Computed properties of FrKCl2 (R-3m)

The starting structure is a guess, made by putting other elements into another crystal's structure, with its cell estimated from like compounds, by learned potentials and a fit to DFT's volumes.

How was it computed?
We optimised the atoms and lattice with plane-wave r2SCAN in our DFT code, keeping the symmetry. We then ran the hybrid HSE06 (VASP) and the hybrid revPBE0+SOC (our DFT code) on the result. For comparison we relaxed it with PBEsol (our DFT code).

Computing times, on virtual CPUs of a shared AMD EPYC server
Method | k-points | One run
r2SCAN (our DFT code) | 8×8×8 | 47 s on 1 CPU
PBEsol (our DFT code) | 8×8×8 | 32 s on 1 CPU
r2SCAN+D3(BJ) (our DFT code) | 8×8×8 | 26 s on 1 CPU
TASK (VASP) | 8×8×8 | not given
HSE06 (VASP) | 4×4×4 | not given
revPBE0+SOC (our DFT code) | 4×4×4 | 5.8 min on 4 CPUs
HSE06+BSE (VASP) | 6×6×6 | not given
One run is the wall time to compute the 4-atom cell from scratch, at fixed geometry with those k-points, plus any analysis of its bands, orbitals and charges, which differs between methods. The time of a method with +BSE in its name includes its semilocal bands and screening, but not the run whose gap it borrows.

revPBE0 is a global hybrid on revPBE. revPBE0 typically makes a semiconductor's gap 0.6 eV too wide.

Where are the atoms?
The crystal is trigonal, R-3m (No. 166, hexagonal axes), with a = 4.698 Å, c = 23.772 Å. Its sites are Cl 6c (0, 0, 0.2385); K 3b (0, 0, 1/2); Fr 3a (0, 0, 0). Fr has 6 Cl at 3.53 Å; K has 6 Cl at 3.21 Å.

What does the calculation predict?
Property | Method and value
Band gap (eV) | r2SCAN gives 5.11, HSE06 gives 5.79, PBEsol gives 4.51, revPBE0+SOC gives 6.66
Formation energy (eV/atom) | r2SCAN gives −2.184, PBEsol gives −1.947
Volume per atom (Å³) | r2SCAN gives 37.87, PBEsol gives 36.55
Mean static permittivity | r2SCAN gives 5.5, PBEsol gives 6.1
Bulk modulus (GPa) | PBEsol gives 16
Harmonic-mean electron mass (m_e) | r2SCAN gives 0.408, PBEsol gives 0.385
Mean electronic permittivity | r2SCAN gives 2.38, PBEsol gives 2.55
Shear modulus (GPa) | PBEsol gives 8
Debye temperature from elasticity (K) | PBEsol gives 142

In r2SCAN the gap is direct; the valence edge is mainly Cl p. LDA+SOC in the program VASP disagrees on the volume per atom, giving 33.85 Å³. Excitons were added by the Bethe-Salpeter equation (HSE06+BSE, in VASP), on PBEsol bands moved rigidly to the gap of HSE06. In tests, such excitons' binding energies lay up to 35% above those of published calculations. The ions are held still. In a polar crystal their screening weakens the real binding, at times severalfold if it is well under 1 eV. The equation's k-mesh and limited bands can put its refractive index 5% off, or 10% near the absorption edge. HSE06's gap is often 1 to 3 eV too narrow in a wide-gap crystal, and about 1 eV in a thin film, which puts the excitons too low by as much, and an index up to 15% too high. In HSE06+BSE, the lowest direct exciton's binding energy is 0.85 eV, the lowest bright exciton's energy is 4.94 eV and the mean refractive index at 589 nm is 1.73. The binding energy counts from the smallest direct gap, and that exciton is bright.

What is known of its stability?
At 0 K, r2SCAN finds no imaginary vibration at the zone centre.